Relaxed crystal structures

TaFe2 (P63/mmc), relaxed in PBEsol:
{"group": "P6_3/mmc", "cell": {"a": 4.699, "c": 7.737}, "sites": [["Ta", "4f", "1/3", "2/3", 0.0661], ["Fe", "2a", 0, 0, 0], ["Fe", "6h", 0.8292, 0.6584, 0.25]]}

Ta2Mn3Cu (P63/mmc), relaxed in r2SCAN:
{"group": "P6_3/mmc", "cell": {"a": 4.971, "c": 7.992}, "sites": [["Ta", "4f", "1/3", "2/3", 0.0648], ["Cu", "2a", 0, 0, 0], ["Mn", "6h", 0.8293, 0.6586, 0.25]]}

Ta2Fe3Cu (P63/mmc), relaxed in r2SCAN:
{"group": "P6_3/mmc", "cell": {"a": 4.803, "c": 7.98}, "sites": [["Ta", "4f", "1/3", "2/3", 0.0622], ["Cu", "2a", 0, 0, 0], ["Fe", "6h", 0.8302, 0.6604, 0.25]]}

ScTa3Fe7Ni (P3m1), relaxed in r2SCAN:
{"group": "P3m1", "cell": {"a": 4.87, "c": 7.975}, "sites": [["Sc", "1b", "1/3", "2/3", 0.06], ["Ta", "1b", "1/3", "2/3", 0.4451], ["Ta", "1c", "2/3", "1/3", 0.5611], ["Ta", "1c", "2/3", "1/3", 0.9389], ["Ni", "1a", 0, 0, 0.0031], ["Fe", "1a", 0, 0, 0.5019], ["Fe", "3d", 0.8311, 0.1689, 0.2532], ["Fe", "3d", 0.1691, 0.8309, 0.7501]]}

Ta4Co8CuAl3 (Pm-3m), relaxed in r2SCAN:
{"group": "Pm-3m", "cell": {"a": 5.91}, "sites": [["Cu", "1a", 0, 0, 0], ["Al", "3c", 0, 0.5, 0.5], ["Ta", "1b", 0.5, 0.5, 0.5], ["Ta", "3d", 0.5, 0, 0], ["Co", "8g", 0.2505, 0.2505, 0.2505]]}

Ta8Fe16Zn3Ge5 (P4/mmm), relaxed in r2SCAN:
{"group": "P4/mmm", "cell": {"a": 8.382, "c": 5.994}, "sites": [["Ge", "1a", 0, 0, 0], ["Zn", "1c", 0.5, 0.5, 0], ["Zn", "2f", 0, 0.5, 0], ["Ge", "4k", 0.25, 0.25, 0.5], ["Ta", "4j", 0.2512, 0.2512, 0], ["Ta", "1b", 0, 0, 0.5], ["Ta", "1d", 0.5, 0.5, 0.5], ["Ta", "2e", 0, 0.5, 0.5], ["Fe", "8s", 0.2484, 0, 0.251], ["Fe", "8t", 0.2497, 0.5, 0.2524]]}

Ta3Fe3Co3ZnAl2 (Imm2), relaxed in r2SCAN:
{"group": "Imm2", "cell": {"a": 4.165, "b": 12.493, "c": 5.976}, "sites": [["Zn", "2a", 0, 0, 0], ["Al", "4d", 0, 0.3328, 0.0003], ["Ta", "2a", 0, 0, 0.4998], ["Ta", "4d", 0, 0.3352, 0.5004], ["Fe", "2b", 0, 0.5, 0.2459], ["Fe", "4d", 0, 0.1681, 0.2522], ["Co", "2b", 0, 0.5, 0.7536], ["Co", "4d", 0, 0.1679, 0.7485]]}

HfTa3Mn3Fe4Zn (P3m1), relaxed in r2SCAN:
{"group": "P3m1", "cell": {"a": 4.904, "c": 8.072}, "sites": [["Hf", "1b", "1/3", "2/3", 0.063], ["Ta", "1b", "1/3", "2/3", 0.4358], ["Ta", "1c", "2/3", "1/3", 0.5558], ["Ta", "1c", "2/3", "1/3", 0.9264], ["Zn", "1a", 0, 0, -0.0029], ["Fe", "1a", 0, 0, 0.4943], ["Fe", "3d", 0.8304, 0.1696, 0.2516], ["Mn", "3d", 0.1703, 0.8297, 0.7389]]}

ScTa3Fe6Co2 (P3m1), relaxed in r2SCAN:
{"group": "P3m1", "cell": {"a": 4.876, "c": 7.928}, "sites": [["Sc", "1b", "1/3", "2/3", 0.06], ["Ta", "1b", "1/3", "2/3", 0.446], ["Ta", "1c", "2/3", "1/3", 0.5559], ["Ta", "1c", "2/3", "1/3", 0.9357], ["Co", "1a", 0, 0, -0.0015], ["Co", "1a", 0, 0, 0.4989], ["Fe", "3d", 0.8315, 0.1685, 0.2498], ["Fe", "3d", 0.1683, 0.8317, 0.7481]]}

ZrTa3Fe7Co (P3m1), relaxed in r2SCAN:
{"group": "P3m1", "cell": {"a": 4.896, "c": 7.977}, "sites": [["Zr", "1b", "1/3", "2/3", 0.061], ["Ta", "1b", "1/3", "2/3", 0.449], ["Ta", "1c", "2/3", "1/3", 0.5555], ["Ta", "1c", "2/3", "1/3", 0.9327], ["Fe", "1a", 0, 0, -0.0008], ["Co", "1a", 0, 0, 0.4991], ["Fe", "3d", 0.8311, 0.1689, 0.253], ["Fe", "3d", 0.1683, 0.8317, 0.7466]]}

ZrTa3Fe7Co (P3m1), relaxed in PBEsol:
{"group": "P3m1", "cell": {"a": 4.728, "c": 7.845}, "sites": [["Zr", "1b", "1/3", "2/3", 0.065], ["Ta", "1b", "1/3", "2/3", 0.4395], ["Ta", "1c", "2/3", "1/3", 0.5674], ["Ta", "1c", "2/3", "1/3", 0.9324], ["Fe", "1a", 0, 0, 0.0038], ["Co", "1a", 0, 0, 0.4993], ["Fe", "3d", 0.8298, 0.1702, 0.2548], ["Fe", "3d", 0.1687, 0.8313, 0.7493]]}

Ta3Fe6ZnGeSb (Imm2), relaxed in r2SCAN:
{"group": "Imm2", "cell": {"a": 4.232, "b": 6.08, "c": 12.694}, "sites": [["Zn", "2a", 0, 0, 0], ["Ge", "2a", 0, 0, 0.3335], ["Sb", "2a", 0, 0, 0.6675], ["Ta", "2b", 0, 0.5, -0.0025], ["Ta", "2b", 0, 0.5, 0.3388], ["Ta", "2b", 0, 0.5, 0.6643], ["Fe", "4d", 0, 0.2439, 0.1687], ["Fe", "4d", 0, 0.2492, 0.4975], ["Fe", "4d", 0, 0.256, 0.8347]]}
